Relaxed surfaces of GaNaMo3O8 (P63mc)

Miller indices refer to the conventional cell with roughly a = 5.8 Å, c = 10.2 Å. A slab's termination, or an adsorbate's site, needn't be the most stable one. Unless it was free, the lattice is the bulk crystal's, which may come from another functional.

A (0001) slab (4 Ga, 12 Mo, 4 Na and 32 O atoms), relaxed in r2SCAN+U with the first 26 atoms held:
52
Lattice="5.8269 0 0 -2.9135 5.0462 0 0 0 34.0807" pbc="T T F"
Ga 2.913 1.682 12.405
O 0 0 12.875
O -1.444 2.531 13.225
O 1.444 2.531 13.225
O 0 5.031 13.225
Mo 0 1.436 14.31
Mo -1.669 4.328 14.31
Mo 1.669 4.328 14.31
O 1.385 0.8 15.465
O 4.442 0.8 15.465
O 0 3.364 15.492
O 2.913 3.447 15.465
Na 2.913 1.682 16.681
Ga 0 3.364 17.4
O 0 0 17.87
O 2.913 0.015 18.22
O 1.47 2.516 18.22
O 4.357 2.516 18.22
Mo 1.244 0.718 19.305
Mo 4.583 0.718 19.305
Mo 2.913 3.61 19.305
O 0 1.599 20.459
O 2.913 1.682 20.487
O -1.528 4.247 20.459
O 1.528 4.247 20.459
Na 0 3.364 21.676
O 0 0 7.845
Ga 0 3.364 7.977
O 2.913 0.085 8.184
O 1.53 2.481 8.184
O 4.297 2.481 8.184
Mo 1.246 0.719 9.293
Mo 4.581 0.719 9.293
Mo 2.913 3.608 9.293
O 0 1.635 10.429
O -1.498 4.229 10.429
O 1.498 4.229 10.429
O 2.913 1.682 10.472
Na 0 3.364 11.723
Ga 2.913 1.682 22.414
O 0 0 22.905
O -1.453 2.525 23.206
O 1.453 2.525 23.206
O 0 5.042 23.206
Mo 0 1.461 24.323
Mo -1.648 4.316 24.323
Mo 1.648 4.316 24.323
O 0 3.364 25.213
O 1.385 0.8 25.503
O 4.441 0.8 25.503
O 2.913 3.446 25.503
Na 2.913 1.682 26.732

A (10-10) slab (6 Ga, 18 Mo, 6 Na and 48 O atoms), relaxed in r2SCAN+U:
78
Lattice="5.8269 0 0 0 9.9896 0 0 0 29.9738" pbc="T T F"
O 1.524 5.554 7.559
O 4.303 5.554 7.559
O 2.913 2.719 8.119
Na 0 9.039 8.056
Ga 0 4.958 8.32
Mo 2.913 6.485 8.439
O 0 3.057 8.532
O 1.583 7.924 8.916
O 4.244 7.924 8.916
Mo 1.623 2.066 9.383
Mo 4.204 2.066 9.383
O 0 0.799 9.796
O 2.913 0.594 9.918
O 0 5.851 10.021
O 2.913 5.422 10.074
Mo 1.665 6.97 10.575
Mo 4.162 6.97 10.575
O 1.546 3.234 10.776
O 4.281 3.234 10.776
O 2.913 8.165 11.405
Mo 2.913 1.95 11.477
Ga 0 0.034 11.602
O 0 8.178 11.558
Na 0 4.411 11.691
O 1.442 0.909 12.44
O 4.384 0.909 12.44
O 1.446 5.931 12.493
O 4.381 5.931 12.493
Na 2.913 9.322 13.235
O 2.913 3.181 13.339
Ga 2.913 5.105 13.307
O 0 3.128 13.387
Mo 0 6.98 13.516
O 1.379 8.17 14.18
O 4.447 8.17 14.18
Mo 1.247 2.011 14.308
Mo 4.58 2.011 14.308
O 2.913 0.905 14.94
O 0 0.57 15.012
O 0 5.565 14.962
O 2.913 5.9 15.034
Mo 1.247 7.006 15.666
Mo 4.58 7.006 15.666
O 1.379 3.175 15.793
O 4.447 3.175 15.793
Mo 0 1.985 16.457
O 0 8.123 16.587
O 2.913 8.176 16.635
Ga 2.913 0.11 16.667
Na 2.913 4.327 16.739
O 1.446 0.936 17.48
O 4.381 0.936 17.48
O 1.442 5.904 17.534
O 4.384 5.904 17.534
Na 0 9.406 18.283
O 0 3.183 18.416
Ga 0 5.029 18.372
Mo 2.913 6.945 18.497
O 2.913 3.171 18.569
O 1.546 8.228 19.198
O 4.281 8.228 19.198
Mo 1.665 1.975 19.399
Mo 4.162 1.975 19.399
O 2.913 0.427 19.899
O 0 0.857 19.952
O 2.913 5.589 20.056
O 0 5.793 20.178
Mo 1.623 7.061 20.59
Mo 4.204 7.061 20.59
O 1.583 2.93 21.058
O 4.244 2.93 21.058
O 0 8.052 21.441
Mo 2.913 1.49 21.535
Ga 0 9.953 21.654
Na 0 4.045 21.918
O 2.913 7.714 21.855
O 1.524 0.559 22.415
O 4.303 0.559 22.415

A (10-13) slab (8 Ga, 24 Mo, 8 Na and 64 O atoms), relaxed in r2SCAN+U with the first 43 atoms held:
104
Lattice="5.8269 0 0 2.9135 18.1376 0 0 0 27.1494" pbc="T T F"
O 5.827 5.774 11.579
Ga 5.827 13.882 11.65
Mo 4.583 17.14 11.783
Mo 7.071 17.14 11.783
O 1.528 0.905 11.91
O 4.299 0.905 11.91
O 2.913 5.98 11.863
O 4.357 15.042 11.867
O 7.297 15.042 11.867
Ga 2.913 4.111 12.113
Na 5.827 2.312 12.44
Mo 1.244 7.164 12.381
Mo 4.583 7.164 12.381
O 2.913 8.62 12.837
O 5.827 8.535 12.859
Na 5.827 10.678 12.903
O 2.913 12.737 12.969
O 5.827 17.04 13.232
O 1.444 3.855 13.265
O 4.383 3.855 13.265
O 5.827 12.917 13.269
O 2.913 16.986 13.3
Mo 2.913 14.726 13.375
Mo 5.827 5.366 13.568
O 1.385 6.533 14.181
O 4.442 6.533 14.181
O 2.913 1.562 14.358
Ga 2.913 9.67 14.429
O 5.827 1.768 14.642
O 4.383 10.83 14.646
O 7.271 10.83 14.646
Mo 4.157 12.928 14.562
Mo 7.496 12.928 14.562
O 4.299 14.831 14.69
O 7.355 14.831 14.69
Ga 2.913 18.037 14.892
Mo 1.669 2.952 15.16
Mo 4.157 2.952 15.16
Na 5.827 16.237 15.219
O 2.913 4.323 15.639
O 5.827 4.408 15.616
Na 2.913 6.467 15.682
O 2.913 12.828 16.011
O 5.827 3.446 7.317
O 2.913 3.24 7.819
Mo 5.827 5.252 8.164
O 2.913 9.981 8.817
Mo 1.337 3.303 8.921
Mo 4.489 3.303 8.921
O 1.578 1.164 9.033
O 4.249 1.164 9.033
O 5.827 10.291 8.996
Ga 5.827 8.107 9.19
O 1.488 5.203 9.31
O 4.339 5.203 9.31
Na 2.913 6.817 9.399
O 2.913 12.736 9.513
Ga 5.827 0.705 9.746
Mo 4.23 11.307 9.706
Mo 7.424 11.307 9.706
Na 2.913 14.909 9.962
O 5.827 12.706 10.166
O 5.827 16.919 10.175
O 5.827 2.812 10.314
O 2.913 3.056 10.519
O 1.469 8.158 10.535
O 4.358 8.158 10.535
O 2.913 17.156 10.495
Mo 2.913 0.81 10.553
Mo 2.913 9.539 10.822
O 4.256 10.869 11.472
O 7.398 10.869 11.472
O 5.827 8.661 15.847
O 2.913 8.724 16.033
O 5.827 12.752 16.048
O 4.387 17.814 15.987
O 7.267 17.814 15.987
Mo 5.827 10.597 16.178
Mo 2.913 1.133 16.36
Ga 5.827 5.882 16.643
O 1.53 2.344 16.986
O 4.297 2.344 16.986
O 2.913 15.553 17.045
O 1.418 6.722 17.293
O 4.409 6.722 17.293
O 4.401 10.639 17.332
O 7.252 10.639 17.332
O 5.827 15.711 17.338
Mo 4.536 8.629 17.509
Mo 7.118 8.629 17.509
Ga 5.827 13.872 17.678
Mo 4.183 16.907 17.963
Mo 7.471 16.907 17.963
O 2.913 0.068 18.137
O 5.827 0.142 18.47
Na 2.913 11.764 18.503
Na 5.827 2.279 18.616
O 2.913 8.654 18.62
O 4.298 13.569 18.635
O 7.356 13.569 18.635
Mo 2.913 14.872 18.869
O 5.827 8.704 18.953
O 4.308 16.112 19.624
O 7.346 16.112 19.624

A (10-12) slab (8 Ga, 24 Mo, 8 Na and 64 O atoms), relaxed in r2SCAN+U with the first 41 atoms held:
104
Lattice="5.8269 0 0 0 14.2004 0 0 0 28.513" pbc="T T F"
O 0 6.825 11.637
Ga 0 2.262 11.809
O 1.385 13.279 12.238
O 4.442 13.279 12.238
Na 2.913 0.562 12.482
Mo 1.244 11.388 12.485
Mo 4.583 11.388 12.485
O 1.47 2.236 12.989
O 4.357 2.236 12.989
Mo 2.913 3.777 12.99
Ga 0 8.167 12.992
O 1.47 9.347 12.978
O 4.357 9.347 12.978
O 1.528 5.042 13.363
O 4.299 5.042 13.363
O 0 11.574 13.925
O 2.913 11.534 14.003
O 0 0.202 14.51
O 2.913 7.302 14.51
Mo 2.913 9.333 14.519
O 2.913 0.459 14.748
Na 0 5.271 14.848
O 0 7.538 14.769
Mo 1.244 1.722 15.024
Mo 4.583 1.722 15.024
O 0 3.161 15.225
O 2.913 3.239 15.186
Ga 2.913 12.876 15.359
O 1.528 9.692 15.788
O 4.299 9.692 15.788
Mo 1.669 7.801 16.035
Mo 4.157 7.801 16.035
Na 0 11.175 16.032
Mo 0 0.191 16.54
Ga 2.913 4.581 16.542
O 1.444 5.761 16.528
O 4.383 5.761 16.528
O 1.444 12.85 16.539
O 4.383 12.85 16.539
O 1.385 1.456 16.913
O 4.442 1.456 16.913
O 2.913 0.44 7.294
O 0 7.359 7.421
O 2.913 7.71 7.524
Mo 2.913 2.412 7.635
O 0 10.184 7.562
Na 0 12.401 7.574
O 0 0.437 7.84
Mo 1.319 8.826 8.046
Mo 4.508 8.826 8.046
Ga 2.913 5.559 8.152
O 2.913 10.278 8.239
O 1.447 2.697 8.727
O 4.38 2.697 8.727
Na 0 4.299 8.719
Mo 1.629 0.729 8.924
Mo 4.198 0.729 8.924
O 1.444 12.873 9.36
O 4.383 12.873 9.36
O 1.446 5.9 9.455
O 4.381 5.9 9.455
Mo 0 7.306 9.473
Ga 2.913 11.701 9.477
O 1.345 8.739 9.865
O 4.482 8.739 9.865
O 2.913 0.891 10.352
O 0 0.895 10.468
O 2.913 3.793 10.952
O 0 10.891 10.952
Mo 0 12.915 10.97
O 0 4.048 11.15
O 2.913 11.117 11.246
Na 2.913 8.849 11.338
Mo 1.666 5.307 11.482
Mo 4.161 5.307 11.482
O 2.913 6.746 11.679
O 0 7.915 17.543
O 2.913 7.953 17.482
O 2.913 10.819 17.982
O 0 3.882 18.132
Mo 0 5.851 18.072
O 0 11.088 18.249
O 2.913 3.962 18.313
Na 2.913 1.687 18.438
Mo 1.669 12.305 18.626
Mo 4.158 12.305 18.626
O 0 13.832 18.693
O 2.913 13.758 18.832
Ga 0 9.328 18.956
O 1.43 6.078 19.191
O 4.397 6.078 19.191
Ga 0 1.203 19.547
Mo 1.293 4.138 19.769
Mo 4.534 4.138 19.769
O 1.391 2.249 19.936
O 4.436 2.249 19.936
O 1.533 9.229 19.924
O 4.294 9.229 19.924
Mo 2.913 10.592 19.94
Na 2.913 7.458 20.067
O 1.534 11.938 20.449
O 4.293 11.938 20.449
O 2.913 4.393 20.827
O 0 4.503 21.162
